Relaxed crystal structures

Ge5Si11 (P1), relaxed in HSE06:
{"group": "P1", "cell": {"a": 6.748, "b": 10.305, "c": 10.304, "alpha": 81.78, "beta": 83.74, "gamma": 70.9}, "sites": [["Ge", "1a", 0, 0, 0], ["Ge", "1a", 0.0013, 0.2509, 0.2502], ["Ge", "1a", 0.0027, 0.8746, 0.3742], ["Ge", "1a", 0.3688, 0.6747, 0.7392], ["Ge", "1a", 0.3713, 0.4254, 0.4811], ["Ge", "1a", 0.3717, 0.0437, 0.6139], ["Ge", "1a", 0.4943, 0.4346, 0.6927], ["Ge", "1a", 0.5025, 0.1851, 0.4356], ["Ge", "1a", 0.8721, 0.7316, 0.5515], ["Ge", "1a", 0.8785, 0.3561, 0.6742], ["Si", "1a", 0.0006, 0.6251, 0.1265], ["Si", "1a", 0.0002, 0.375, 0.8798], ["Si", "1a", 0.3709, 0.2928, 0.8661], ["Si", "1a", 0.3736, 0.547, 0.1104], ["Si", "1a", 0.3795, 0.1699, 0.231], ["Si", "1a", 0.3801, 0.7965, 0.3583], ["Si", "1a", 0.3792, 0.9189, 0.9879], ["Si", "1a", 0.4964, 0.8104, 0.562], ["Si", "1a", 0.4993, 0.3133, 0.0638], ["Si", "1a", 0.4983, 0.0607, 0.8187], ["Si", "1a", 0.5019, 0.9369, 0.188], ["Si", "1a", 0.5021, 0.5656, 0.3091], ["Si", "1a", 0.5017, 0.6867, 0.9427], ["Si", "1a", 0.8703, 0.2368, 0.0467], ["Si", "1a", 0.8687, 0.9836, 0.7973], ["Si", "1a", 0.8727, 0.8576, 0.1715], ["Si", "1a", 0.873, 0.4876, 0.2966], ["Si", "1a", 0.8739, 0.6079, 0.9265], ["Si", "1a", 0.8782, 0.1088, 0.4241], ["Si", "1a", 0.9916, 0.7503, 0.7569], ["Si", "1a", 0.9956, 0.499, 0.4983], ["Si", "1a", 0.9953, 0.1206, 0.6271]]}

KSi (P-43n), relaxed in HSE06:
{"group": "P-43n", "cell": {"a": 12.621}, "sites": [["K", "8e", 0.3337, 0.3337, 0.3337], ["K", "24i", 0.3366, 0.1407, 0.0658], ["Si", "8e", 0.0676, 0.0676, 0.0676], ["Si", "24i", 0.0623, 0.3169, 0.4269]]}

K6MgSi8 (Pa-3), relaxed in HSE06:
{"group": "Pa-3", "cell": {"a": 12.683}, "sites": [["Mg", "4a", 0, 0, 0], ["K", "24d", 0.9525, 0.2488, 0.326], ["Si", "8c", 0.1893, 0.1893, 0.1893], ["Si", "24d", 0.1938, 0.0775, 0.0399]]}

AlSi3As4 (P4332), relaxed in HSE06:
{"group": "P4_332", "cell": {"a": 11.46}, "sites": [["Al", "8c", -0.0197, -0.0197, -0.0197], ["Si", "24e", 0.1808, 0.4115, 0.9588], ["As", "8c", 0.4012, 0.4012, 0.4012], ["As", "24e", 0.1536, 0.1233, 0.3782]]}

Si2Te3 (P-3), relaxed in HSE06:
{"group": "P-3", "cell": {"a": 15.29, "c": 8.096}, "sites": [["Si", "2d", "1/3", "2/3", 0.0832], ["Si", "2d", "1/3", "2/3", 0.7979], ["Si", "6g", 0.173, 0.4037, 0.9236], ["Si", "6g", 0.181, 0.2657, 0.0293], ["Te", "6g", 0.1601, -0.0237, 0.2048], ["Te", "6g", 0.68, 0.0062, 0.2253], ["Te", "6g", 0.1805, 0.5061, 0.173], ["Te", "6g", 0.6928, 0.5015, 0.2904]]}

K7LiSi8 (Pa-3), relaxed in r2SCAN:
{"group": "Pa-3", "cell": {"a": 12.5}, "sites": [["Li", "4a", 0, 0, 0], ["K", "4b", 0.5, 0.5, 0.5], ["K", "24d", 0.9567, 0.2737, 0.3105], ["Si", "8c", 0.1956, 0.1956, 0.1956], ["Si", "24d", 0.1981, 0.0681, 0.0533]]}

K6NaLiSi8 (P213), relaxed in HSE06:
{"group": "P2_13", "cell": {"a": 12.487}, "sites": [["Li", "4a", -0.0152, -0.0152, -0.0152], ["Na", "4a", 0.6449, 0.6449, 0.6449], ["K", "12b", 0.9723, 0.1915, 0.3559], ["K", "12b", 0.0503, 0.7131, 0.6751], ["Si", "4a", 0.1835, 0.1835, 0.1835], ["Si", "4a", 0.7891, 0.7891, 0.7891], ["Si", "12b", 0.1742, 0.0895, 0.0158], ["Si", "12b", 0.7871, 0.9145, 0.933]]}

K3LiSi4 (P213), relaxed in HSE06:
{"group": "P2_13", "cell": {"a": 12.374}, "sites": [["Li", "4a", -0.0164, -0.0164, -0.0164], ["Li", "4a", 0.6591, 0.6591, 0.6591], ["K", "12b", 0.9746, 0.1875, 0.3593], ["K", "12b", 0.0525, 0.7125, 0.6714], ["Si", "4a", 0.1831, 0.1831, 0.1831], ["Si", "4a", 0.7863, 0.7863, 0.7863], ["Si", "12b", 0.1724, 0.0946, 0.011], ["Si", "12b", 0.7843, 0.9112, 0.9324]]}

K27NaLi4Si32 (R3), relaxed in r2SCAN:
{"group": "R3", "cell": {"a": 17.653, "c": 21.716}, "sites": [["Li", "3a", 0, 0, 0], ["Li", "9b", 0.17, 0.8356, 0.3335], ["Na", "3a", 0, 0, 0.5594], ["K", "9b", 0.3304, 0.166, 0.1666], ["K", "9b", 0.7765, 0.8678, 0.1795], ["K", "9b", 0.8455, 0.8799, 0.6992], ["K", "9b", 0.7065, 0.1426, 0.3351], ["K", "9b", 0.9998, 0.7788, 0.459], ["K", "9b", 0.2261, 0.1306, 0.8208], ["K", "9b", 0.1492, 0.1178, 0.3073], ["K", "9b", 0.2928, 0.8519, 0.6636], ["K", "9b", -0.0002, 0.2293, 0.541], ["Si", "3a", 0, 0, 0.1952], ["Si", "3a", 0, 0, 0.8049], ["Si", "9b", 0.039, 0.5731, 0.27], ["Si", "9b", 0.9654, 0.4299, 0.7302], ["Si", "9b", 0.0915, 0.0545, 0.1063], ["Si", "9b", 0.0475, 0.7118, 0.2609], ["Si", "9b", 0.1895, 0.1538, 0.6088], ["Si", "9b", 0.3365, 0.4121, 0.3595], ["Si", "9b", 0.9081, 0.9483, 0.8936], ["Si", "9b", 0.9644, 0.2945, 0.737], ["Si", "9b", 0.8023, 0.8382, 0.3924], ["Si", "9b", 0.6589, 0.5898, 0.6399]]}

K7CuSi8 (Pa-3), relaxed in r2SCAN:
{"group": "Pa-3", "cell": {"a": 12.382}, "sites": [["Cu", "4a", 0, 0, 0], ["K", "4b", 0.5, 0.5, 0.5], ["K", "24d", 0.9531, 0.2699, 0.3069], ["Si", "8c", 0.1867, 0.1867, 0.1867], ["Si", "24d", 0.1903, 0.0576, 0.0434]]}

K27Li5Si32 (P1), relaxed in HSE06:
{"group": "P1", "cell": {"a": 12.391, "b": 12.548, "c": 12.509, "alpha": 89.47, "beta": 89.22, "gamma": 90.25}, "sites": [["Li", "1a", 0, 0.25, 0.26], ["Li", "1a", 0.049, 0.0315, -0.0039], ["Li", "1a", 0.5519, 0.5311, -0.0027], ["Li", "1a", 0.5589, 0.0349, 0.4915], ["Li", "1a", 0.0557, 0.529, 0.4947], ["K", "1a", 0.5614, 0.536, 0.5017], ["K", "1a", 0.5587, 0.0291, -0.0117], ["K", "1a", 0.0448, 0.5235, 0.0083], ["K", "1a", 0.0548, 0.0472, 0.4864], ["K", "1a", 0.3648, 0.9898, 0.2679], ["K", "1a", 0.3237, 0.3441, 0.9547], ["K", "1a", 0.5969, 0.7597, 0.8044], ["K", "1a", 0.8653, 0.5746, 0.7224], ["K", "1a", 0.7836, 0.8416, 0.5385], ["K", "1a", 0.0961, 0.7979, 0.185], ["K", "1a", 0.2437, 0.0778, 0.767], ["K", "1a", 0.82, 0.2161, 0.0346], ["K", "1a", 0.5146, 0.2623, 0.6816], ["K", "1a", 0.7453, 0.4804, 0.227], ["K", "1a", 0.2827, 0.7219, 0.4537], ["K", "1a", 0.0961, 0.7608, 0.6828], ["K", "1a", 0.747, 0.0774, 0.7176], ["K", "1a", 0.7773, 0.7166, 0.0392], ["K", "1a", 0.5093, 0.3048, 0.1852], ["K", "1a", 0.234, 0.4826, 0.2759], ["K", "1a", 0.3349, 0.2266, 0.4528], ["K", "1a", 0.0103, 0.2605, 0.8052], ["K", "1a", 0.8632, 0.9771, 0.2182], ["K", "1a", 0.2781, 0.8433, 0.9529], ["K", "1a", 0.597, 0.8052, 0.3044], ["K", "1a", 0.3618, 0.5788, 0.7728], ["K", "1a", 0.8456, 0.3408, 0.5282], ["Si", "1a", 0.2373, 0.2269, 0.1991], ["Si", "1a", 0.3585, 0.8414, 0.6899], ["Si", "1a", 0.7475, 0.3385, 0.7978], ["Si", "1a", 0.8567, 0.7219, 0.3009], ["Si", "1a", 0.8592, 0.837, 0.7996], ["Si", "1a", 0.7729, 0.2219, 0.2985], ["Si", "1a", 0.3574, 0.7271, 0.1932], ["Si", "1a", 0.2528, 0.3385, 0.6937], ["Si", "1a", 0.2441, 0.104, 0.0541], ["Si", "1a", 0.097, 0.2298, 0.069], ["Si", "1a", 0.1128, 0.0803, 0.197], ["Si", "1a", 0.3587, 0.9677, 0.5461], ["Si", "1a", 0.6034, 0.333, 0.9272], ["Si", "1a", 0.9815, 0.5773, 0.301], ["Si", "1a", 0.852, 0.5986, 0.4468], ["Si", "1a", 0.5035, 0.8378, 0.5627], ["Si", "1a", 0.6203, 0.4807, 0.8006], ["Si", "1a", 0.751, 0.4605, 0.9434], ["Si", "1a", 1.0007, 0.7249, 0.4259], ["Si", "1a", 0.4885, 0.9825, 0.6904], ["Si", "1a", 0.8506, 0.9625, 0.9412], ["Si", "1a", 0.9985, 0.8355, 0.9292], ["Si", "1a", 0.9861, 0.9805, 0.7988], ["Si", "1a", 0.7575, 0.0954, 0.4408], ["Si", "1a", 0.4985, 0.7287, 0.0613], ["Si", "1a", 0.123, 0.4786, 0.692], ["Si", "1a", 0.2602, 0.4664, 0.5513], ["Si", "1a", 0.6232, 0.2348, 0.4207], ["Si", "1a", 0.4846, 0.585, 0.1939], ["Si", "1a", 0.351, 0.5998, 0.0528], ["Si", "1a", 0.1155, 0.3349, 0.5612], ["Si", "1a", 0.6328, 0.0898, 0.2918]]}

Rb27Li5Si32 (P1), relaxed in HSE06:
{"group": "P1", "cell": {"a": 12.782, "b": 13.013, "c": 12.956, "alpha": 89.22, "beta": 88.94, "gamma": 90.26}, "sites": [["Li", "1a", 0, 0.25, 0.26], ["Li", "1a", 0.0531, 0.046, 0.006], ["Li", "1a", 0.5575, 0.5465, 0.0076], ["Li", "1a", 0.5669, 0.0503, 0.5003], ["Li", "1a", 0.0633, 0.5448, 0.5068], ["Rb", "1a", 0.5698, 0.5535, 0.5148], ["Rb", "1a", 0.5643, 0.0425, -0.0055], ["Rb", "1a", 0.049, 0.5337, 0.0261], ["Rb", "1a", 0.0613, 0.0676, 0.4921], ["Rb", "1a", 0.3711, 1.0039, 0.2764], ["Rb", "1a", 0.3275, 0.3597, 0.9645], ["Rb", "1a", 0.605, 0.7766, 0.8134], ["Rb", "1a", 0.8733, 0.5915, 0.7354], ["Rb", "1a", 0.7919, 0.8567, 0.5502], ["Rb", "1a", 0.1036, 0.8096, 0.1956], ["Rb", "1a", 0.2502, 0.0956, 0.7754], ["Rb", "1a", 0.8214, 0.229, 0.0438], ["Rb", "1a", 0.5214, 0.2803, 0.6901], ["Rb", "1a", 0.7523, 0.4917, 0.2406], ["Rb", "1a", 0.2905, 0.7378, 0.4631], ["Rb", "1a", 0.1038, 0.7793, 0.6929], ["Rb", "1a", 0.7549, 0.0953, 0.7267], ["Rb", "1a", 0.7836, 0.73, 0.0506], ["Rb", "1a", 0.5139, 0.3193, 0.1946], ["Rb", "1a", 0.2401, 0.4943, 0.2879], ["Rb", "1a", 0.3424, 0.2435, 0.4614], ["Rb", "1a", 0.0151, 0.2781, 0.8155], ["Rb", "1a", 0.8676, 0.9861, 0.2276], ["Rb", "1a", 0.284, 0.8585, 0.9622], ["Rb", "1a", 0.6045, 0.8192, 0.3136], ["Rb", "1a", 0.3677, 0.5973, 0.7839], ["Rb", "1a", 0.8547, 0.3552, 0.537], ["Si", "1a", 0.2351, 0.2366, 0.2065], ["Si", "1a", 0.3693, 0.8627, 0.6958], ["Si", "1a", 0.7491, 0.359, 0.8118], ["Si", "1a", 0.8665, 0.7307, 0.3163], ["Si", "1a", 0.8694, 0.8571, 0.8135], ["Si", "1a", 0.7804, 0.2302, 0.3105], ["Si", "1a", 0.3677, 0.7376, 0.1999], ["Si", "1a", 0.2575, 0.3594, 0.7013], ["Si", "1a", 0.2442, 0.1196, 0.065], ["Si", "1a", 0.1003, 0.2389, 0.0796], ["Si", "1a", 0.1168, 0.0929, 0.2022], ["Si", "1a", 0.3698, 0.9842, 0.5558], ["Si", "1a", 0.6081, 0.3527, 0.9362], ["Si", "1a", 0.9876, 0.5912, 0.3181], ["Si", "1a", 0.8618, 0.6132, 0.4589], ["Si", "1a", 0.51, 0.8587, 0.5723], ["Si", "1a", 0.6265, 0.4969, 0.8156], ["Si", "1a", 0.752, 0.4743, 0.9539], ["Si", "1a", 0.0062, 0.7345, 0.4367], ["Si", "1a", 0.4958, 0.9987, 0.6946], ["Si", "1a", 0.8585, 0.9772, 0.9505], ["Si", "1a", 1.0029, 0.8558, 0.94], ["Si", "1a", 0.9917, 0.9965, 0.8141], ["Si", "1a", 0.7609, 0.1093, 0.4492], ["Si", "1a", 0.5035, 0.7392, 0.0705], ["Si", "1a", 0.1316, 0.4947, 0.6983], ["Si", "1a", 0.2658, 0.4826, 0.563], ["Si", "1a", 0.6343, 0.2468, 0.4278], ["Si", "1a", 0.4913, 0.6005, 0.1993], ["Si", "1a", 0.3602, 0.6149, 0.0648], ["Si", "1a", 0.1253, 0.356, 0.573], ["Si", "1a", 0.6412, 0.1063, 0.3047]]}

Rb7LiSi8 (Pa-3), relaxed in r2SCAN:
{"group": "Pa-3", "cell": {"a": 12.942}, "sites": [["Li", "4a", 0, 0, 0], ["Rb", "4b", 0.5, 0.5, 0.5], ["Rb", "24d", 0.9549, 0.2731, 0.3104], ["Si", "8c", 0.1911, 0.1911, 0.1911], ["Si", "24d", 0.1935, 0.0678, 0.0537]]}

K27Li5Si32 (R3), relaxed in HSE06:
{"group": "R3", "cell": {"a": 17.617, "c": 21.874}, "sites": [["K", "9b", 0.0014, 0.2233, 0], ["K", "9b", 0.0018, 0.4968, 0.0401], ["K", "9b", 0.0301, 0.8802, 0.2348], ["K", "9b", 0.0394, 0.2249, 0.543], ["K", "9b", 0.0955, 0.8677, 0.7168], ["K", "9b", 0.1202, 0.6672, 0.7463], ["K", "9b", 0.1381, 0.7041, 0.2043], ["K", "9b", 0.1553, 0.0323, 0.8366], ["K", "9b", 0.1998, 0.4419, 0.0285], ["Li", "3a", 0, 0, 0.5392], ["Li", "3a", 0, 0, 0.9541], ["Li", "9b", 0.0031, 0.4972, 0.5395], ["Si", "3a", 0, 0, 0.3455], ["Si", "3a", 0, 0, 0.7328], ["Si", "9b", 0.0012, 0.3705, 0.4691], ["Si", "9b", 0.007, 0.2655, 0.234], ["Si", "9b", 0.0102, 0.6195, 0.613], ["Si", "9b", 0.0305, 0.852, 0.9292], ["Si", "9b", 0.0354, 0.4666, 0.8118], ["Si", "9b", 0.0367, 0.9451, 0.4338], ["Si", "9b", 0.0822, 0.6681, 0.5136], ["Si", "9b", 0.0922, 0.0411, 0.6447], ["Si", "9b", 0.1359, 0.7612, 0.6014], ["Si", "9b", 0.172, 0.4703, 0.8166]]}
